Relaxed structures: CuZn on amorphous HfO2

The learned potential PET-MAD made the oxide and the electrode by melting and quenching. DFT then relaxed the atoms toward forces of 0.1 eV/Å.

A periodic stack of oxide and electrode (Cu45Hf42O84Zn45), relaxed in r2SCAN:
216
Lattice="10.5 0 0 0 10.5 0 0 0 26.4341" pbc="T T T"
O 8.586 3.562 0.123
Hf 3.611 6.142 0.077
Hf 5.139 0.6 0.331
O 6.597 9.665 0.865
O 0.943 2.676 0.978
Hf 6.566 7.517 0.975
O 10.343 8.222 1.137
O 8.704 1.265 1.513
O 5.216 6.142 1.504
O 3.051 4.789 1.623
O 0.278 5.145 1.591
O 2.84 7.345 1.669
O 1.482 10.436 1.697
O 4.209 9.99 1.828
Hf 9.914 10.113 1.935
O 5.64 1.603 2.107
O 8.165 6.918 2.231
Hf 10.118 6.74 2.534
Hf 1.612 3.775 2.564
Hf 2.719 9.112 2.788
O 6.112 8.126 2.923
Hf 6.34 10.131 2.992
Hf 3.94 5.974 3.068
O 8.429 9.366 3.083
Hf 8.737 2.399 3.273
O 2.57 2.208 3.494
O 0.816 8.099 3.548
O 10.155 0.769 3.62
Hf 4.58 2.218 3.678
O 10.494 3.499 3.741
O 4.939 4.271 3.68
O 7.457 1.126 4.051
O 7.673 3.907 4.071
O 3.718 7.731 4.136
O 2.27 5.086 4.165
O 4.819 0.305 4.329
Hf 7.701 7.648 4.252
O 9.318 6.17 4.367
O 2.032 10.1 4.596
Hf 1.064 1.476 4.984
O 6.865 9.425 5.07
O 6.153 6.579 5.151
Hf 8.682 0.09 5.399
Hf 6.066 4.439 5.43
O 9.463 2.243 5.471
Hf 9.341 4.391 5.461
O 9.291 8.575 5.461
Hf 0.838 8.662 5.519
O 5.396 2.485 5.568
Hf 4.336 7.377 6.033
O 0.188 0.075 6.226
Hf 5.67 0.386 6.233
O 2.084 2.778 6.181
Hf 2.213 4.771 6.19
O 4.239 5.283 6.248
O 2.214 7.282 6.26
O 7.716 4.61 6.58
O 0.314 5.001 6.618
O 4.834 9.113 6.794
O 7.521 0.643 6.899
Cu 2.841 1.981 8.128
Cu 0.591 10.2 8.101
Cu 1.919 7.948 8.201
Zn 7.573 4.383 8.555
Zn 9.821 7.805 8.607
Zn 7.186 1.631 8.826
Zn 5.124 3.16 8.801
Zn 4.599 8.646 8.82
Cu 4.835 0.754 8.907
Cu 3.803 6.347 8.869
Cu 9.818 5.345 9.127
Cu 2.656 10.269 9.332
Zn 9.26 0.391 9.66
Zn 9.221 2.883 9.652
Zn 2.823 3.936 9.668
Zn 5.835 5.425 9.817
Cu 7.851 6.843 9.83
Zn 0.963 1.666 9.946
Zn 1.605 6.022 9.867
Zn 6.77 9.714 9.921
Zn 0.661 9.131 10.2
Cu 2.789 8.028 10.552
Cu 3.277 1.722 10.733
Cu 0.613 4.026 10.833
Cu 5.737 7.592 10.843
Cu 8.79 8.868 10.951
Cu 4.492 9.793 11.007
Zn 5.714 1.31 11.144
Zn 10.165 6.824 11.112
Zn 8.532 4.888 11.192
Cu 3.823 5.856 11.244
Zn 4.764 3.615 11.325
Cu 7.994 0.672 11.763
Cu 7.162 3.044 11.779
Cu 10.34 0.179 11.957
Zn 2.361 10.141 12.025
Zn 9.6 2.583 12.149
Cu 6.244 5.446 12.294
Zn 7.989 7.109 12.519
Cu 0.7 8.472 12.526
Zn 6.455 9.369 12.494
Cu 1.424 1.875 12.565
Zn 2.525 3.997 12.555
Cu 4.013 7.961 12.58
Cu 1.953 6.451 12.651
Zn 3.873 1.402 13.117
Zn 10.418 5.256 13.111
Cu 8.924 9.297 13.457
Cu 5.5 3.447 13.594
Zn 6.555 1.205 13.692
Cu 4.142 5.641 13.657
Zn 8.221 4.078 13.791
Cu 5.906 7.475 13.917
Cu 0.842 10.295 14.199
Zn 9.086 1.261 14.283
Cu 4.645 9.675 14.284
Cu 0.165 3.23 14.363
Zn 2.499 8.224 14.45
Zn 10.488 7.487 14.591
Cu 2.468 2.564 14.718
Cu 1.931 5.024 14.801
Zn 6.48 5.412 15.018
Cu 7.018 9.609 14.973
Cu 8.111 7.374 15.066
Cu 4.809 1.608 15.349
Cu 6.882 3.019 15.526
Cu 2.857 0.219 15.629
Zn 4.35 3.956 15.635
Zn 9.6 5.271 15.657
Zn 9.402 9.862 15.901
Zn 3.745 6.372 15.962
Zn 0.663 1.363 16.071
Cu 9.194 2.831 16.302
Zn 5.907 7.577 16.349
Zn 1.177 9.123 16.473
Zn 7.524 0.993 16.578
Cu 3.569 8.618 16.625
Zn 5.296 10.253 16.734
Cu 0.896 3.772 16.782
Zn 1.383 6.514 16.78
Zn 2.953 2.238 17.086
Zn 9.621 7.64 17.09
Cu 7.565 9.046 17.286
Cu 5.578 2.517 17.47
Zn 7.655 4.265 17.463
Cu 2.947 4.632 17.499
Cu 5.426 5.257 17.48
Cu 9.896 5.331 18.057
Zn 7.535 6.617 18.169
Zn 4.993 8.11 18.582
O 5.551 2.155 19.426
O 8.339 0.501 19.622
Hf 4.246 3.635 19.645
O 5.823 9.475 19.933
O 10.479 5.601 19.996
Hf 1.145 3.982 20.288
O 2.853 5.067 20.313
O 7.505 7.052 20.285
O 4.731 7.25 20.343
Hf 6.54 0.748 20.403
O 2.793 2.482 20.488
Hf 9.992 0.505 20.643
O 10.328 2.484 20.773
O 1.469 10.4 20.867
O 5.307 4.595 21.159
Hf 9.159 6.469 21.188
O 9.793 8.891 21.299
Hf 6.248 8.167 21.429
Hf 3.884 6.12 21.73
O 7.243 2.088 21.842
O 8.607 4.588 21.847
Hf 3.005 0.968 21.91
O 4.952 0.92 21.97
Hf 1.228 8.72 22.083
O 2.111 6.943 22.166
O 7.051 9.965 22.248
Hf 6.746 3.933 22.337
O 0.92 4.14 22.33
O 9.609 0.815 22.561
O 7.857 7.523 22.808
O 2.939 9.573 22.799
Hf 9.769 2.934 22.889
O 10.256 6.769 22.904
O 4.881 7.614 22.935
O 3.336 4.924 23.337
Hf 8.829 9.373 23.298
O 2.57 1.949 23.522
Hf 6.386 1.088 23.62
Hf 1.33 5.647 23.732
O 5.445 2.996 23.774
O 0.396 9.253 23.762
O 6.981 5.181 23.889
O 7.99 2.743 24.082
O 9.866 4.574 24.241
Hf 8.65 6.388 24.434
Hf 3.884 8.715 24.449
O 7.94 0.155 24.582
Hf 3.568 3.33 24.609
O 5.066 10.366 24.753
O 0.02 2.227 25.041
O 2.42 7.19 24.98
O 8.988 8.276 25.047
O 1.99 4.462 25.423
Hf 6.769 4.074 25.551
O 0.086 6.345 25.55
O 2.293 9.682 25.612
Hf 0.528 8.382 25.667
O 4.798 4.534 25.849
Hf 8.702 1.519 25.886
O 6.52 1.904 25.926
O 4.897 7.667 25.924
O 7.482 6.058 26.131
O 3.463 1.789 26.178
Hf 0.026 4.177 26.193
Hf 1.564 0.973 26.294
O 10.178 10.467 26.277

A periodic stack of oxide and electrode (Cu45Hf42O84Zn45), relaxed in r2SCAN:
216
Lattice="10.5 0 0 0 10.5 0 0 0 26.1207" pbc="T T T"
Hf 7.449 6.953 0.015
O 0.484 1.07 0.093
O 6.432 9.09 0.268
Hf 7.312 0.401 0.385
O 4.399 1.338 0.415
Hf 5.174 3.323 0.359
O 9.089 8.28 0.419
O 0.857 5.765 0.778
O 6.854 2.254 0.939
Hf 2.319 7.476 0.973
O 3.546 9.173 1.194
O 8.854 0.26 1.65
O 2.199 1.044 1.831
O 3.773 3.401 1.779
O 6.619 7.008 1.844
O 9.148 3.464 1.894
Hf 0.113 1.476 2.004
O 3.96 6.688 1.961
Hf 5.267 8.552 1.958
O 5.98 4.375 2.122
O 5.942 10.48 2.35
Hf 10.415 4.999 2.394
O 1.071 7.817 2.414
Hf 9.726 8.665 2.384
Hf 4.053 1.398 2.494
O 9.084 6.592 2.603
O 0.829 3.153 2.935
Hf 7.423 3.212 2.953
Hf 4.123 4.973 3.033
O 0.31 10.345 3.201
O 2.117 5.324 3.362
O 8.008 8.814 3.428
Hf 7.304 6.762 3.777
O 5.852 1.979 3.894
O 3.576 0.11 3.991
O 5.571 8.229 4.028
Hf 7.195 0.088 4.14
O 8.486 1.692 4.173
O 7.897 4.743 4.187
O 3.407 2.842 4.252
O 10.492 5.222 4.444
O 5.307 5.529 4.58
O 0.198 8.288 4.701
Hf 1.667 9.988 4.719
Hf 1.495 3.544 4.793
Hf 1.492 6.582 4.962
O 2.765 8.202 5.044
O 1.172 1.532 5.124
Hf 4.471 1.593 5.541
O 8.274 7.103 5.534
O 5.837 0.006 5.629
Hf 4.558 8.844 5.687
O 8.528 10.099 5.72
Hf 9.79 1.246 5.923
O 2.449 5.068 5.891
O 10.018 3.323 6.004
Hf 9.018 5.137 6.019
O 3.304 0.041 6.413
Hf 9.593 8.462 6.376
O 0.503 10.067 6.438
Hf 5.185 5.222 6.58
O 0.115 6.508 6.622
O 4.721 3.194 6.703
O 7.108 5.009 6.792
O 4.893 7.263 6.8
Zn 2.096 0.19 8.018
Zn 9.229 2.851 8.189
Zn 0.942 6.135 8.513
Zn 4.293 3.148 8.72
Cu 7.949 5.014 8.672
Cu 4.652 7.091 8.84
Cu 7.991 0.756 8.871
Cu 0.03 1.004 9.005
Zn 1.537 3.112 9.083
Cu 0.552 8.721 9.065
Zn 8.708 8.954 9.153
Cu 5.418 0.982 9.334
Zn 6.837 2.918 9.433
Zn 3.089 5.131 9.549
Zn 6.35 9.334 9.63
Zn 3.781 9.507 9.568
Cu 10.127 4.411 9.759
Cu 9.596 6.84 9.844
Cu 7.017 7.019 9.818
Cu 3.081 1.477 9.986
Zn 5.596 5.043 10.195
Zn 2.462 7.501 10.203
Zn 9.018 2.372 10.647
Zn 1.545 10.281 10.606
Cu 9.539 10.413 11.012
Cu 4.914 2.684 11.083
Zn 8.274 5.332 11.117
Zn 4.984 7.841 11.107
Zn 7.192 0.722 11.314
Cu 0.802 2.123 11.283
Zn 1.073 5.545 11.306
Cu 4.772 0.058 11.501
Zn 8.263 8.109 11.584
Zn 0.361 8.271 11.573
Cu 3.69 5.892 11.894
Zn 2.678 3.582 11.986
Zn 7.154 3.372 12.13
Cu 2.906 8.962 12.25
Cu 2.786 1.089 12.413
Cu 9.933 3.913 12.368
Cu 6.303 6.162 12.355
Zn 6.358 9.278 12.847
Cu 9.814 6.494 12.893
Zn 0.57 0.067 12.957
Cu 9.03 1.623 12.99
Cu 4.958 4.145 13.075
Zn 5.599 1.632 13.24
Cu 1.826 6.947 13.184
Cu 8.716 9.712 13.386
Cu 4.643 7.584 13.65
Cu 0.91 2.41 13.832
Zn 8.205 5.035 13.929
Cu 7.654 7.486 14.025
Zn 4.252 10.158 14.002
Zn 0.712 4.851 14.195
Cu 3.349 2.486 14.251
Zn 0.143 8.412 14.375
Zn 3.38 5.518 14.488
Cu 6.816 3.213 14.666
Cu 2.082 0.386 14.816
Cu 5.942 5.717 14.782
Zn 2.655 8.454 14.926
Zn 7.588 0.831 14.991
Zn 9.246 2.878 15.104
Cu 10.092 0.309 15.239
Cu 6.165 9.086 15.3
Cu 9.498 6.565 15.545
Cu 5.25 1.312 15.617
Zn 4.697 3.746 15.696
Cu 1.478 6.442 15.86
Zn 8.532 9.097 15.891
Cu 2.178 3.887 16.064
Zn 4.801 7.442 16.312
Zn 0.712 2.025 16.432
Cu 8.122 4.656 16.448
Zn 7.297 7.026 16.522
Cu 4.045 9.863 16.496
Zn 3.141 1.647 16.721
Zn 10.465 4.609 16.705
Zn 0.17 8.287 16.942
Cu 8.79 1.325 17.143
Cu 6.715 2.667 17.092
Cu 3.519 5.602 17.083
Cu 1.579 10.228 17.088
Cu 5.982 5.098 17.22
Zn 6.443 0.02 17.257
Zn 2.627 8.024 17.476
Cu 4.433 3.351 18.041
Zn 1.98 4.406 18.557
Zn 5.049 6.492 18.805
O 9.048 1.802 19.042
Hf 7.887 4.883 19.343
O 6.494 10.132 19.262
O 4.597 2.257 19.676
O 1.477 2.841 19.696
Hf 7.211 1.476 19.771
Hf 2.832 1.413 20.214
O 4.509 7.749 20.211
O 6.931 3.471 20.338
O 9.667 4.388 20.284
O 4.673 5.136 20.332
O 1.856 5.698 20.275
O 7.413 6.459 20.338
O 0.783 0.407 20.569
Hf 10.279 2.238 20.592
Hf 5.288 9.543 20.74
O 9.824 7.476 20.943
O 3.501 10.215 20.919
Hf 5.053 3.471 21.341
Hf 3.43 6.446 21.311
Hf 0.192 5.757 21.407
O 6.06 0.979 21.523
O 8.59 1.347 21.493
Hf 0.266 9.246 21.586
O 3.323 2.428 21.897
O 1.791 7.94 21.915
Hf 7.862 7.318 22.143
O 6.237 8.744 22.334
O 0.606 2.5 22.494
O 3.847 4.789 22.617
O 8.959 9.109 22.554
O 8.989 5.637 22.744
O 1.302 5.186 23.031
Hf 7.323 1.39 23.093
O 6.304 3.16 23.06
O 6.413 5.929 23.064
O 4.019 7.399 23.139
Hf 2.389 3.377 23.471
O 0.664 9.975 23.475
O 8.682 2.769 23.95
Hf 7.708 4.547 23.912
Hf 2.237 8.255 23.939
O 0.234 7.41 24.09
Hf 0.009 1.734 24.332
Hf 4.669 5.716 24.295
O 7.741 7.957 24.348
Hf 5.569 8.926 24.306
O 2.227 1.589 24.449
O 6.314 0.331 24.499
O 3.679 9.61 24.543
Hf 9.568 8.983 24.594
O 8.811 0.407 24.849
O 0.675 3.585 24.913
O 3.833 3.943 25.011
Hf 0.384 5.56 24.956
O 2.592 6.593 25.149
O 8.844 5.543 25.428
O 5.419 7.212 25.433
O 6.307 4.823 25.455
O 1.458 8.988 25.83
Hf 2.566 0.337 26.005

A periodic stack of oxide and electrode (Cu45Hf42O84Zn45), relaxed in r2SCAN:
216
Lattice="10.5 0 0 0 10.5 0 0 0 26.2708" pbc="T T T"
O 6.08 0.673 0.21
O 4.479 8.512 0.178
O 1.214 0.439 0.308
Hf 2.97 9.889 0.383
Hf 1.024 4.347 0.519
Hf 6.453 9.172 0.666
O 7.032 4.732 0.879
O 9.688 5.439 0.954
O 7.43 7.388 0.972
O 8.025 2.061 1.236
O 1.962 6.1 1.334
Hf 10.054 0.944 1.412
O 4.912 2.735 1.532
O 10.361 3.016 1.514
O 4.541 5.877 1.451
Hf 0.691 7.823 1.677
O 3.902 0.347 1.895
O 2.444 3.735 1.955
O 2.35 8.818 2.07
O 9.962 9.39 2.104
Hf 8.611 3.912 2.153
Hf 6.244 1.377 2.286
Hf 6.242 6.488 2.397
O 7.233 10.132 2.385
O 5.423 8.337 2.503
O 1.318 1.111 2.698
Hf 3.192 2.1 2.872
Hf 3.237 5.367 3.166
O 9.397 1.01 3.543
O 7.258 2.71 3.519
O 7.378 5.147 3.454
O 0.481 7.143 3.454
Hf 3.909 9.272 3.519
O 7.987 7.615 3.827
Hf 8.609 9.488 3.791
O 9.724 4.411 3.88
O 4.953 0.707 3.981
O 4.282 3.534 4.028
O 5.063 5.941 4.063
O 3.077 7.286 4.109
Hf 0.797 0.673 4.568
O 2.067 4.744 4.718
O 2.239 9.676 4.731
O 2.381 1.971 4.756
Hf 8.577 6.043 4.914
Hf 6.106 4.275 5.085
O 10.256 9.348 5.055
O 7.559 0.1 5.25
Hf 8.285 2.025 5.155
Hf 1.294 7.839 5.172
O 4.957 8.901 5.279
O 10.273 2.166 5.646
Hf 0.416 4.215 5.6
O 6.275 2.334 5.871
O 8.201 4.041 5.894
O 6.796 6.176 5.942
O 10.367 6.183 5.905
Hf 5.569 0.329 5.995
Hf 4.53 6.989 5.964
Hf 3.373 3.098 6.126
O 4.557 4.777 6.347
O 2.668 7.373 6.633
O 4.053 1.353 6.866
O 1.674 3.421 7.07
Zn 8.091 3.911 8.046
Zn 6.979 6.657 8.018
Cu 5.528 8.595 8.297
Zn 0.872 2.034 8.404
Zn 9.787 10.214 8.408
Zn 2.955 8.213 8.524
Zn 4.237 0.206 8.709
Zn 7.045 0.066 8.761
Cu 6.298 2.403 8.896
Cu 8.763 1.72 9.305
Cu 8.903 6.08 9.322
Zn 4.8 6.321 9.259
Zn 0.209 7.9 9.304
Cu 8.253 8.54 9.375
Cu 1.598 10.204 9.421
Cu 6.638 4.775 9.714
Zn 9.887 3.802 9.788
Zn 4.537 3.618 10.387
Zn 2.622 6.382 10.399
Zn 2.953 1.575 10.48
Cu 0.543 1.798 10.722
Cu 0.329 5.765 10.704
Cu 6.986 6.991 10.697
Zn 5.955 9.244 10.675
Cu 3.508 9.349 10.712
Cu 5.304 1.129 10.777
Zn 2.017 3.866 10.83
Cu 10.013 9.922 10.795
Zn 7.115 2.803 11.126
Zn 1.276 8.258 11.525
Cu 8.418 5.102 11.58
Zn 4.707 7.213 11.631
Cu 9.398 7.508 11.579
Zn 9.004 1.351 11.908
Cu 1.648 0.074 12.038
Cu 7.911 9.415 11.992
Zn 6.07 4.918 12.245
Zn 10.427 3.721 12.307
Cu 3.648 5.021 12.372
Zn 3.979 0.247 12.761
Cu 4.888 2.681 12.757
Cu 1.469 6.073 12.753
Zn 6.643 0.883 12.946
Zn 7.452 7.196 13.124
Cu 3.144 8.329 13.072
Cu 5.671 8.986 13.203
Cu 8.108 3.252 13.275
Zn 9.982 9.823 13.275
Cu 9.583 5.765 13.593
Cu 0.727 1.694 13.689
Zn 1.963 3.962 13.948
Cu 5.164 6.52 14.002
Zn 0.86 7.926 14.163
Cu 1.985 10.141 14.418
Cu 7.221 5.069 14.468
Zn 8.806 1.311 14.645
Zn 3.154 1.891 14.59
Cu 7.592 9.651 14.561
Cu 4.462 4.206 14.652
Zn 2.915 6.357 14.767
Zn 10.064 3.639 14.894
Cu 9.072 7.704 14.923
Cu 6.359 2.572 14.961
Zn 5.309 0.344 15.165
Zn 4.313 8.562 15.268
Cu 0.697 5.763 15.461
Cu 10.2 9.867 15.678
Zn 6.791 7.191 15.766
Cu 8.863 5.564 16.189
Cu 2.039 8.437 16.252
Cu 8.251 3.158 16.373
Zn 3.13 0.143 16.539
Zn 2.751 4.301 16.486
Zn 6.211 4.558 16.553
Cu 4.535 6.426 16.632
Zn 7.328 0.784 16.654
Zn 10.27 1.675 16.69
Cu 4.429 2.468 16.661
Zn 8.308 8.943 16.915
Zn 10.404 7.505 16.97
Cu 5.951 9.093 17.122
Cu 0.322 4.102 17.224
Cu 2.107 6.385 17.505
Zn 2.043 2.181 17.732
Zn 0.939 10.115 17.694
Zn 3.772 8.373 17.997
Zn 5.036 0.584 18.111
Cu 6.392 2.646 18.113
Cu 4.558 4.547 18.241
Cu 6.367 6.552 18.197
O 1.264 9.813 19.6
O 7.576 6.17 19.705
O 10.113 4.321 19.829
O 1.723 2.321 19.911
O 7.237 2.507 20.025
O 3.742 4.242 20.043
O 2.04 6.188 20.183
O 3.621 8.154 20.174
Hf 1.476 4.223 20.431
Hf 8.222 4.373 20.372
O 9.823 7.989 20.456
Hf 1.293 8.063 20.618
Hf 5.132 2.808 20.726
Hf 4.154 6.143 20.743
O 7.067 9.775 20.713
Hf 4.988 9.556 20.772
Hf 7.939 7.801 20.853
Hf 1.328 0.736 21.029
O 3.875 0.756 21.005
O 9.877 0.781 21.319
O 6.154 4.473 21.51
O 5.701 7.452 21.479
Hf 7.933 1.132 21.59
O 2.037 9.44 22.011
O 8.677 5.626 22.096
O 8.422 3.063 22.172
O 5.949 1.643 22.264
O 3.801 3.028 22.309
O 1.105 4.371 22.451
O 3.607 5.628 22.518
O 0.856 7.296 22.653
O 7.822 8.182 22.808
O 4.95 9.648 22.835
O 1.893 1.517 22.915
Hf 4.061 1.095 23.133
Hf 7.337 4.366 23.232
Hf 10.393 5.717 23.479
Hf 5.682 7.801 23.519
O 8.046 0.481 23.611
Hf 2.853 4.106 23.712
Hf 1.894 8.589 23.813
O 0.202 9.789 24.144
O 3.7 7.576 24.204
Hf 8.754 9.116 24.33
O 6.585 5.989 24.384
O 8.991 4.664 24.564
O 2.881 10.412 24.634
Hf 0.976 1.19 24.699
O 4.181 2.474 24.754
O 6.787 3.111 24.843
O 1.39 5.577 24.937
O 9.46 7.251 24.891
O 6.724 8.69 24.974
O 1.597 3.081 25.288
O 3.958 4.979 25.306
Hf 7.765 1.376 25.428
O 9.728 1.702 25.551
Hf 8.152 6.017 25.869
O 1.798 8.206 25.959
Hf 5.225 3.622 26.054
Hf 3.371 6.762 26.124
O 8.456 10.025 26.187

A periodic stack of oxide and electrode (Cu45Hf42O84Zn45), relaxed in r2SCAN:
216
Lattice="10.5 0 0 0 10.5 0 0 0 26.4209" pbc="T T T"
O 9.27 8.641 0.021
O 4.92 0.406 0.093
Hf 3.518 2.008 0.262
O 0.435 4.524 0.429
Hf 3.913 7.163 0.459
Hf 7.721 7.294 0.533
O 1.573 1.463 0.575
O 8.952 3.071 0.723
O 7.438 10.401 1.014
O 5.817 7.861 1.14
O 9.588 6.497 1.273
O 5.989 2.876 1.385
O 7.216 5.395 1.448
O 2.13 6.564 1.375
O 3.551 8.894 1.506
O 0.957 9.548 1.568
O 4.584 5.601 1.721
Hf 7.733 1.81 1.842
O 3.303 3.353 1.835
Hf 5.432 9.853 1.779
Hf 9.414 4.614 2.039
Hf 9.45 9.475 1.956
O 3.784 0.863 2.261
O 7.977 8.169 2.457
Hf 2.69 5.196 2.735
Hf 2.418 10.014 2.939
O 9.086 0.625 2.987
O 6.258 1.032 3.115
O 0.624 4.079 3.054
O 8.405 3.168 3.158
Hf 4.623 2.496 3.337
Hf 6.079 5.639 3.255
O 5.068 9.368 3.743
O 8.214 5.609 3.766
O 10.084 8.744 3.831
O 1.4 0.964 3.908
O 4.1 6.05 4.123
O 6.015 3.874 4.173
O 1.642 6.239 4.318
O 3.011 3.736 4.412
Hf 8.284 7.591 4.412
Hf 1.106 2.843 4.523
O 6.315 7.126 4.647
O 2.589 8.777 4.556
Hf 9.365 0.267 5.034
O 4.476 1.494 4.995
Hf 5.959 0.202 5.118
Hf 7.945 3.317 5.102
O 7.777 9.487 5.091
O 9.803 2.279 5.215
Hf 4.488 7.945 5.186
Hf 0.823 8.072 5.421
O 7.476 1.476 5.641
Hf 2.698 5.427 5.814
O 9.546 6.981 5.852
O 1.053 4.163 6.172
O 0.133 9.775 6.174
O 5.072 9.426 6.426
O 8.564 4.362 6.641
O 3.91 6.79 6.718
O 1.369 6.718 6.833
Hf 10.21 5.441 7.069
Zn 4.573 9.792 8.366
Cu 8.851 3.395 8.477
Cu 3.455 7.283 8.689
Cu 3.175 3.196 8.861
Zn 10.128 7.72 8.988
Zn 9.737 1.161 9.058
Zn 2.076 1.034 9.214
Zn 0.714 3.212 9.363
Zn 2.006 5.266 9.534
Zn 6.853 2.221 9.639
Cu 9.916 5.449 9.74
Zn 7.749 7.138 9.8
Cu 6.444 10.357 9.79
Cu 0.686 9.69 9.935
Cu 4.44 1.352 9.983
Cu 7.49 4.705 10.011
Zn 8.756 9.679 10.148
Zn 5.129 3.972 10.213
Cu 5.223 8.144 10.2
Cu 1.584 7.439 10.443
Zn 3.083 9.341 10.504
Zn 9.098 2.993 10.881
Zn 3.644 6.359 11.159
Zn 2.835 3.448 11.251
Zn 6.172 6.156 11.444
Cu 9.737 7.634 11.378
Zn 10.343 0.863 11.505
Cu 7.08 8.762 11.544
Cu 2.439 1 11.709
Cu 5.07 10.235 11.807
Zn 7.467 0.894 11.854
Cu 0.955 5.572 11.877
Cu 6.874 3.414 12.038
Zn 8.937 5.231 12.048
Cu 1.072 9.011 12.288
Zn 4.733 2.039 12.464
Cu 0.812 2.905 12.462
Cu 4.647 4.602 12.602
Cu 4.94 7.895 12.748
Zn 9.191 9.56 12.979
Zn 8.003 7.282 13.129
Zn 3.164 9.769 13.247
Cu 2.511 7.225 13.318
Zn 8.956 2.551 13.412
Zn 2.42 4.556 13.616
Cu 10.418 7.079 13.636
Zn 0.743 0.426 13.785
Zn 6.638 9.77 13.775
Zn 6.763 5.016 13.865
Cu 10.348 4.581 13.994
Cu 6.635 1.999 14.094
Zn 2.735 2.052 14.214
Cu 4.236 6.083 14.686
Cu 4.784 0.552 14.788
Cu 6.384 7.413 14.838
Cu 8.498 0.603 14.924
Zn 4.821 3.586 14.869
Cu 0.356 2.439 15.08
Zn 1.187 8.56 15.116
Zn 4.196 8.576 15.073
Zn 1.398 6.011 15.307
Zn 8.707 6.005 15.284
Zn 8.976 8.633 15.378
Cu 2.49 0.067 15.634
Cu 8.01 3.555 15.57
Cu 0.029 0.01 16.123
Cu 2.235 3.789 16.101
Cu 6.461 9.445 16.144
Cu 6.386 5.488 16.242
Cu 6.652 1.299 16.487
Cu 10.311 4.372 16.461
Cu 3.976 2.001 16.591
Cu 2.756 7.351 16.75
Zn 9.246 2.034 16.924
Cu 10.248 6.988 16.932
Zn 4.056 5.161 17.02
Zn 5.239 7.39 17.129
Cu 7.751 7.507 17.199
Zn 1.333 1.741 17.27
Zn 6.061 3.439 17.262
Zn 4.298 10.086 17.286
Cu 8.436 10.103 17.363
Zn 8.327 5.081 17.714
Zn 1.666 9.398 17.689
Zn 1.524 5.529 17.908
Zn 3.031 3.306 18.442
Zn 6.422 9.22 18.542
Cu 5.286 1.604 18.625
O 8.963 1.353 18.827
Cu 3.641 8.243 18.782
Cu 2.88 0.888 18.877
O 0.411 9.164 19.426
Hf 0.098 0.592 19.808
O 8.076 4.198 19.872
O 0.883 5.567 20.035
Hf 7.916 2.274 20.31
O 3.142 4.132 20.346
Hf 0.242 7.45 20.407
O 6.318 9.329 20.508
O 5.897 2.144 20.593
O 5.854 5.918 20.613
O 8.774 7.544 20.717
O 3.509 7.595 20.683
O 8.799 0.168 21.035
O 3.366 0.433 20.991
O 10.122 2.489 21.035
Hf 3.976 2.402 21.119
Hf 7.729 5.692 21.183
Hf 4.069 5.704 21.255
Hf 4.436 9.263 21.286
Hf 0.878 4.182 21.49
O 0.756 0.282 21.766
Hf 7.767 9.03 21.867
O 9.646 5.036 22.152
O 0.932 7.736 22.186
O 2.146 2.6 22.299
O 7.823 2.096 22.432
O 4.588 3.884 22.618
O 2.164 5.297 22.732
Hf 9.689 1.219 22.757
O 7.089 4.619 22.789
O 7.483 7.17 22.796
Hf 2.308 0.709 23.007
O 5.806 9.089 22.951
O 3.188 9.279 23.015
O 4.507 1.262 23.113
O 4.259 6.613 23.092
Hf 6.199 2.647 23.512
O 8.765 9.988 23.501
Hf 2.304 7.468 23.582
Hf 8.753 4.772 24.013
O 9.88 3.044 24.145
O 0.634 0.819 24.245
Hf 5.979 7.135 24.159
Hf 3.387 4.51 24.324
O 6.625 0.833 24.599
Hf 4.851 10.184 24.573
O 10.065 6.078 24.706
O 7.325 3.448 25.014
O 2.918 0.375 25.078
O 2.461 6.117 25.249
O 4.342 8.24 25.152
O 1.347 8.346 25.225
O 4.751 3.119 25.315
O 2.221 3.213 25.288
O 6.916 8.57 25.334
O 4.923 5.663 25.425
O 7.404 5.989 25.353
Hf 8.099 10.178 25.4
Hf 0.252 2.716 25.976
Hf 1.092 10.217 25.968
O 9.724 0.656 26.311
Hf 0.583 6.536 26.278
Hf 6.191 4.35 26.37
